Relaxed point defects in TiS2 (P-3m1)

Each is one defect in a periodic cell, named by the atoms that it adds and removes. Nearby atoms may have rearranged, and its site needn't be the most stable one. Unless it was free, the lattice is the bulk crystal's, which may come from another functional.

One S vacancy (S35Ti18, charge +1, atomic moments summing to 0.8 μB), loosely relaxed in r2SCAN+rVV10:
53
Lattice="10.233 0 0 5.1165 8.862 0 0 0 11.4806" pbc="T T T"
Ti 10.241 5.946 0.004
Ti 5.113 2.921 0.1
Ti 6.83 5.924 0.136
Ti 13.62 5.925 0.095
S 3.355 1.988 1.402
S 6.905 1.98 1.391
S 8.526 4.839 1.383
S 11.922 4.865 1.406
S 6.747 7.93 1.383
S 10.236 7.881 1.412
S 13.692 7.948 1.399
S 5.121 4.924 1.472
S 1.709 0.984 4.327
S 5.122 0.985 4.326
S 8.54 0.988 4.326
S 3.417 3.932 4.333
S 6.829 3.934 4.335
S 10.241 3.929 4.325
S 5.124 6.89 4.335
S 8.533 6.888 4.328
S 11.947 6.888 4.326
Ti 3.398 0.002 5.737
Ti 6.813 0.005 5.733
Ti 10.222 0.005 5.741
Ti 1.71 2.954 5.739
Ti 5.119 2.951 5.734
Ti 8.532 2.958 5.74
Ti 3.421 5.908 5.734
Ti 6.837 5.909 5.736
Ti 10.247 5.906 5.731
S 3.409 1.961 7.149
S 6.824 1.961 7.144
S 10.234 1.964 7.144
S 5.12 4.916 7.138
S 8.536 4.917 7.146
S 11.937 4.916 7.146
S 6.826 7.874 7.146
S 10.237 7.872 7.138
S 13.646 7.871 7.14
S 3.494 3.983 10.019
S 6.744 3.995 10.027
S 5.131 6.791 10.023
S 1.658 1.022 10.141
S 5.117 1.004 10.082
S 8.552 1.003 10.081
S 10.24 3.878 10.138
S 8.538 6.896 10.095
S 11.949 6.883 10.075
Ti 1.915 3.085 11.322
Ti 8.336 3.065 11.289
Ti 5.102 8.636 11.28
Ti 11.957 8.859 11.443
Ti 8.552 8.843 11.462

One Ti vacancy (S36Ti17, charge -4), loosely relaxed in r2SCAN+rVV10:
53
Lattice="10.233 0 0 5.1165 8.862 0 0 0 11.4806" pbc="T T T"
Ti 8.624 2.813 0.005
Ti 10.185 5.886 0.078
S 3.434 1.98 1.397
S 6.824 1.96 1.403
S 10.257 2.012 1.411
S 5.113 4.922 1.399
S 8.512 4.913 1.369
S 11.937 4.911 1.392
S 13.571 7.828 1.411
S 6.849 7.877 1.388
S 10.217 7.875 1.389
S 1.71 0.99 4.332
S 5.122 0.994 4.334
S 8.53 0.989 4.327
S 3.414 3.945 4.331
S 6.824 3.944 4.33
S 10.234 3.939 4.323
S 5.121 6.896 4.327
S 8.528 6.9 4.324
S 11.946 6.898 4.324
Ti 3.413 0.001 5.737
Ti 5.117 2.959 5.748
Ti 8.528 2.955 5.737
Ti 11.937 2.956 5.737
Ti 3.411 5.902 5.732
Ti 6.823 5.904 5.732
Ti 10.233 5.902 5.718
Ti 5.117 8.86 5.735
Ti 11.939 8.86 5.733
S 3.405 1.961 7.143
S 6.822 1.96 7.143
S 10.23 1.964 7.142
S 5.116 4.919 7.144
S 8.528 4.915 7.139
S 11.935 4.914 7.139
S 6.821 7.87 7.141
S 10.229 7.864 7.135
S 13.64 7.869 7.137
S 1.788 1.03 10.047
S 5.098 6.842 10.045
S 5.139 0.986 10.074
S 8.503 0.985 10.067
S 3.42 3.944 10.07
S 6.842 3.945 10.094
S 10.242 3.937 10.07
S 8.531 6.899 10.066
S 11.924 6.882 10.071
Ti 5.165 2.975 11.391
Ti 3.316 0.01 11.477
Ti 1.686 2.875 11.479
Ti 6.724 6.04 11.457
Ti 13.668 5.988 11.469
Ti 12.034 8.855 11.471

One Ti vacancy (S36Ti17, charge -2), loosely relaxed in r2SCAN+rVV10:
53
Lattice="10.233 0 0 5.1165 8.862 0 0 0 11.4806" pbc="T T T"
Ti 8.624 2.787 0.008
Ti 1.713 2.907 0.002
Ti 10.144 5.857 0.018
S 6.835 1.949 1.415
S 3.442 1.985 1.405
S 10.28 1.982 1.394
S 5.106 4.935 1.403
S 8.518 4.922 1.366
S 11.906 4.912 1.401
S 13.531 7.803 1.426
S 6.84 7.904 1.375
S 10.205 7.851 1.395
S 1.709 0.986 4.332
S 5.12 0.988 4.335
S 8.53 0.986 4.332
S 3.415 3.94 4.331
S 6.824 3.939 4.331
S 10.236 3.937 4.324
S 5.121 6.892 4.33
S 8.525 6.894 4.323
S 11.944 6.894 4.327
Ti 6.822 0 5.738
Ti 8.52 2.957 5.737
Ti 11.933 2.956 5.738
Ti 3.418 5.905 5.733
Ti 6.832 5.903 5.735
Ti 10.241 5.905 5.716
Ti 5.117 8.86 5.737
Ti 8.528 8.86 5.735
Ti 5.109 2.957 5.75
S 3.409 1.967 7.142
S 6.825 1.967 7.146
S 10.231 1.967 7.14
S 5.116 4.922 7.144
S 8.529 4.922 7.137
S 11.935 4.92 7.136
S 6.821 7.874 7.14
S 10.231 7.87 7.135
S 13.642 7.873 7.139
S 1.83 1.058 10.039
S 8.52 6.912 10.045
S 5.15 1.005 10.071
S 8.51 0.955 10.086
S 3.447 3.948 10.063
S 6.837 3.934 10.096
S 10.249 3.924 10.056
S 5.074 6.871 10.066
S 11.913 6.876 10.057
Ti 5.205 3.001 11.441
Ti 6.727 6.068 11.449
Ti 3.365 0.034 11.473
Ti 13.636 5.958 11.465
Ti 11.987 8.821 11.479

One Ti vacancy (S36Ti17, charge -3, atomic moments summing to 0.7 μB), loosely relaxed in r2SCAN+rVV10:
53
Lattice="10.233 0 0 5.1165 8.862 0 0 0 11.4806" pbc="T T T"
Ti 8.624 2.808 0.006
Ti 1.688 2.878 0.001
Ti 10.179 5.879 0.061
S 3.435 1.98 1.398
S 6.826 1.96 1.404
S 10.258 1.998 1.407
S 5.113 4.925 1.397
S 8.514 4.916 1.365
S 11.935 4.911 1.388
S 13.566 7.829 1.416
S 6.845 7.882 1.385
S 10.215 7.873 1.388
S 1.708 0.987 4.332
S 5.121 0.99 4.335
S 8.53 0.987 4.331
S 3.414 3.942 4.331
S 6.824 3.941 4.331
S 10.235 3.935 4.321
S 5.12 6.894 4.33
S 8.525 6.896 4.321
S 11.945 6.897 4.322
Ti 3.413 0 5.736
Ti 8.526 2.956 5.738
Ti 11.937 2.955 5.739
Ti 3.41 5.902 5.732
Ti 6.825 5.904 5.732
Ti 10.235 5.902 5.713
Ti 5.117 8.859 5.736
Ti 11.939 8.86 5.735
Ti 5.115 2.958 5.753
S 3.407 1.963 7.145
S 6.825 1.964 7.147
S 10.23 1.966 7.139
S 5.116 4.922 7.146
S 8.529 4.919 7.136
S 11.935 4.918 7.138
S 6.821 7.872 7.139
S 10.231 7.866 7.134
S 13.642 7.871 7.138
S 1.793 1.033 10.045
S 5.14 0.987 10.076
S 8.506 0.977 10.075
S 3.42 3.949 10.074
S 6.841 3.942 10.097
S 10.243 3.934 10.067
S 5.097 6.858 10.052
S 8.529 6.901 10.06
S 11.922 6.881 10.067
Ti 5.172 2.981 11.402
Ti 3.327 0.014 11.476
Ti 6.727 6.048 11.454
Ti 13.665 5.985 11.467
Ti 12.024 8.846 11.474

One Ti vacancy (S36Ti17, charge -1, atomic moments summing to 2 μB), loosely relaxed in r2SCAN+rVV10:
53
Lattice="10.233 0 0 5.1165 8.862 0 0 0 11.4806" pbc="T T T"
Ti 8.545 2.929 0.003
Ti 8.504 8.853 0.041
Ti 11.911 2.929 0.052
S 10.223 1.986 1.344
S 13.649 7.887 1.293
S 3.424 1.972 1.425
S 6.806 1.971 1.399
S 5.11 4.914 1.4
S 8.54 4.931 1.419
S 11.949 4.945 1.406
S 6.856 7.852 1.355
S 10.26 7.862 1.41
S 1.706 0.984 4.326
S 5.119 0.987 4.335
S 8.53 0.984 4.324
S 3.416 3.938 4.338
S 6.822 3.937 4.335
S 10.236 3.934 4.323
S 5.119 6.897 4.326
S 8.526 6.896 4.324
S 11.948 6.897 4.318
Ti 0 -0.001 5.737
Ti 3.414 -0.001 5.735
Ti 8.522 2.949 5.731
Ti 11.934 2.95 5.734
Ti 5.116 2.957 5.74
Ti 3.416 5.912 5.739
Ti 6.83 5.911 5.738
Ti 10.236 5.903 5.726
Ti 11.937 8.859 5.735
S 3.404 1.962 7.147
S 6.824 1.964 7.142
S 10.231 1.964 7.143
S 5.115 4.925 7.143
S 8.53 4.923 7.133
S 11.933 4.923 7.131
S 6.821 7.875 7.144
S 10.232 7.871 7.132
S 13.646 7.876 7.145
S 11.928 6.886 10.038
S 5.093 1.001 10.05
S 8.498 1.012 10.108
S 3.407 3.911 10.055
S 6.814 3.928 10.05
S 10.241 3.946 10.066
S 5.134 6.871 10.119
S 8.547 6.885 10.067
S 1.702 0.971 10.164
Ti 6.849 0.007 11.415
Ti 3.444 5.928 11.406
Ti 5.132 2.963 11.47
Ti 6.808 5.93 11.469
Ti 10.221 5.896 11.479

One interstitial Ti atom (S36Ti19, charge +4), relaxed in r2SCAN+rVV10:
55
Lattice="10.233 0 0 5.1165 8.862 0 0 0 11.4806" pbc="T T T"
Ti 5.099 2.953 0.098
S 10.23 1.935 1.416
S 3.407 1.962 1.429
S 6.833 1.957 1.424
S 5.114 4.937 1.433
S 8.513 4.918 1.408
S 11.94 4.919 1.407
S 6.785 7.895 1.401
S 10.23 7.89 1.397
S 13.662 7.897 1.411
Ti 10.233 0.005 2.867
S 1.694 0.967 4.32
S 5.127 0.976 4.336
S 8.571 0.972 4.333
S 3.413 3.943 4.328
S 6.841 3.945 4.326
S 10.24 3.929 4.304
S 5.121 6.927 4.315
S 8.519 6.907 4.308
S 11.946 6.904 4.304
Ti 10.257 5.915 5.637
Ti 5.123 2.951 5.738
Ti 11.946 3.013 5.747
Ti 6.892 5.876 5.748
Ti 8.527 3.026 5.752
Ti 13.602 5.865 5.761
Ti 8.569 8.837 5.768
Ti 11.864 8.835 5.767
Ti 15.326 8.86 5.98
S 3.395 1.965 7.12
S 6.837 1.956 7.121
S 5.109 4.945 7.114
S 8.545 4.932 7.143
S 11.917 4.936 7.139
S 10.24 2.004 7.171
S 10.242 7.848 7.152
S 6.859 7.861 7.173
S 13.624 7.854 7.182
S 1.732 1.009 10.029
S 8.497 1.005 10.039
S 5.112 6.859 10.044
S 5.112 1.018 10.062
S 3.437 3.929 10.074
S 6.808 3.935 10.072
S 10.243 3.921 10.101
S 8.516 6.909 10.094
S 11.959 6.9 10.094
Ti 0.026 0.01 11.231
Ti 3.484 0.029 11.447
Ti 6.779 0.03 11.442
Ti 1.758 3.002 11.451
Ti 8.461 2.991 11.465
Ti 6.824 5.843 11.466
Ti 3.409 5.856 11.47
Ti 10.233 5.915 11.478

One interstitial Ti atom (S36Ti19, charge +3, atomic moments summing to 0.8 μB), relaxed in r2SCAN+rVV10:
55
Lattice="10.233 0 0 5.1165 8.862 0 0 0 11.4806" pbc="T T T"
Ti 5.098 2.956 0.094
S 3.411 1.966 1.433
S 6.833 1.961 1.428
S 10.233 1.956 1.423
S 5.115 4.942 1.431
S 8.508 4.918 1.4
S 11.945 4.92 1.406
S 6.805 7.889 1.409
S 10.227 7.885 1.401
S 13.648 7.889 1.413
Ti 0.002 0.004 2.866
S 1.706 0.976 4.32
S 5.128 0.982 4.332
S 8.55 0.976 4.324
S 3.408 3.943 4.327
S 6.845 3.947 4.332
S 10.239 3.924 4.304
S 5.119 6.909 4.31
S 8.519 6.904 4.304
S 11.943 6.9 4.3
Ti 10.258 5.911 5.641
Ti 5.116 2.949 5.737
Ti 11.942 3.002 5.745
Ti 6.889 5.881 5.749
Ti 8.528 3.013 5.756
Ti 13.603 5.87 5.757
Ti 8.563 8.836 5.756
Ti 11.871 8.836 5.757
Ti 10.213 0.009 5.923
S 3.398 1.965 7.12
S 6.834 1.954 7.12
S 5.108 4.942 7.112
S 8.546 4.929 7.14
S 11.915 4.934 7.136
S 10.24 7.848 7.143
S 10.236 1.999 7.176
S 6.853 7.86 7.166
S 13.629 7.857 7.171
S 1.726 1.007 10.042
S 8.503 1.005 10.047
S 5.116 6.867 10.039
S 5.114 1.018 10.071
S 3.439 3.931 10.078
S 6.807 3.937 10.074
S 10.245 3.924 10.103
S 8.52 6.911 10.094
S 11.955 6.9 10.094
Ti 5.139 8.861 11.292
Ti 3.479 0.029 11.456
Ti 6.786 0.03 11.456
Ti 1.755 2.997 11.457
Ti 8.464 2.985 11.464
Ti 3.413 5.866 11.472
Ti 6.824 5.854 11.458
Ti 10.239 5.917 11.478

Ti in place of one S atom (S35Ti19, charge +6), relaxed in r2SCAN+rVV10:
54
Lattice="10.233 0 0 5.1165 8.862 0 0 0 11.4806" pbc="T T T"
Ti 5.105 2.934 0.1
Ti 13.606 5.94 0.103
Ti 6.82 5.935 0.169
S 3.299 2.011 1.363
S 6.925 2 1.355
S 8.558 4.818 1.36
S 11.909 4.836 1.362
S 10.223 7.895 1.364
S 6.725 8.003 1.356
S 13.708 7.986 1.351
S 5.106 4.937 1.476
Ti 10.251 1.933 3.269
S 1.74 0.986 4.292
S 5.115 0.96 4.34
S 8.526 0.973 4.265
S 10.265 3.91 4.29
S 8.56 6.895 4.334
S 11.93 6.876 4.332
S 3.4 3.908 4.359
S 6.85 3.911 4.355
S 5.126 6.903 4.355
Ti 5.118 2.963 5.735
Ti 3.439 5.874 5.724
Ti 6.797 5.869 5.708
Ti 10.23 5.971 5.746
Ti 8.598 8.801 5.773
Ti 11.854 8.8 5.769
Ti 1.797 2.993 5.921
Ti 8.448 2.984 5.911
Ti 5.116 8.753 5.914
S 5.124 4.91 7.149
S 3.438 1.923 7.181
S 6.822 1.913 7.168
S 10.245 1.956 7.152
S 8.557 4.932 7.161
S 11.926 4.944 7.169
S 6.857 7.869 7.167
S 10.243 7.858 7.2
S 13.614 7.874 7.163
S 1.657 1.021 10.047
S 8.544 1.016 10.033
S 3.521 4.023 9.991
S 6.69 4.048 10.007
S 5.128 6.749 10.007
S 5.11 1.05 10.06
S 10.222 3.904 10.056
S 8.496 6.89 10.076
S 11.971 6.882 10.066
Ti 1.902 3.084 11.199
Ti 8.316 3.089 11.195
Ti 5.112 8.646 11.184
Ti 6.813 0.014 11.403
Ti 10.222 5.958 11.427
Ti 8.555 8.857 11.408
